Relaxed point defects in Ca8AuB5N10 (P4/mmm)

Each is one defect in a periodic cell, named by the atoms that it adds and removes. Nearby atoms may have rearranged, and its site needn't be the most stable one. Unless it was free, the lattice is the bulk crystal's, which may come from another functional.

One N vacancy (Au3B15Ca24N29, net moment 1 μB), relaxed in r2SCAN:
71
Lattice="-7.2927 0 -6.7934 0 -7.2927 -6.7934 0 0 20.3802" pbc="T T T"
Ca -5.326 -5.354 -8.634
N -7.066 -4.942 -6.919
N -2.336 -7.194 -6.821
N -3.667 -3.676 -5.546
Ca -5.349 -5.419 -5.144
Ca -1.951 -5.342 -5.122
Ca -5.428 -2.045 -5.119
Au -7.261 -7.288 -3.384
N -3.575 -5.973 -3.4
N -6.04 -3.748 -3.419
N -1.259 -3.582 -3.421
N -3.799 -1.319 -3.43
Ca -5.289 -5.333 -1.721
Ca -1.87 -5.248 -1.716
Ca -5.37 -1.942 -1.696
Ca -1.945 -1.839 -1.714
N -3.631 -3.598 -1.289
N -4.93 -7.17 -0.001
B -3.591 -7.117 0.019
N -2.252 -7.047 0.041
B -7.288 -3.663 0.02
B -3.641 -3.618 0.033
B -0.005 -3.627 -0.017
N -7.271 -2.322 0.018
B -3.67 -0.01 0.009
N -0.241 -2.316 0.102
N -5.004 -0.122 0.05
N -3.658 -3.636 1.358
Ca -5.333 -5.387 1.787
Ca -1.933 -5.261 1.803
Ca -5.357 -1.967 1.787
Ca -1.984 -1.896 1.782
B -7.271 -3.69 3.387
Au -0.017 -0.006 3.394
N -3.54 -5.974 3.517
B -0.071 -3.656 3.501
N -3.687 -1.341 3.547
B -3.634 -0.008 3.474
N -5.945 -3.69 3.568
N -1.4 -3.573 3.612
Ca -5.488 -5.634 5.102
Ca -1.826 -5.502 5.184
Ca -5.376 -1.883 5.2
Ca -1.877 -1.773 5.22
B -7.285 -3.674 6.742
N -0.001 -5.003 6.813
B -3.801 -4.011 6.756
N -3.481 -2.771 6.798
N -7.271 -2.333 6.754
Ca -5.497 -5.57 8.342
Ca -1.833 -5.566 8.444
Ca -5.368 -1.796 8.383
Ca -1.838 -1.825 8.391
N -5.891 -3.678 9.942
N -3.714 -5.951 9.973
N -1.303 -3.687 9.997
B -7.223 -3.622 10.046
B -3.732 -7.285 10.064
N -3.534 -1.342 10.054
Au -7.289 -0.066 10.137
B -3.56 -0.012 10.181
Ca -5.294 -1.99 11.695
Ca -1.942 -5.432 11.76
Ca -1.901 -2.019 11.789
N -3.614 -3.69 12.188
N -0.026 -5.017 13.519
B -3.643 -3.681 13.512
N -5.006 -0.218 13.521
B -3.666 -0.15 13.521
N -2.327 -0.107 13.517
Ca -1.987 -1.934 15.302
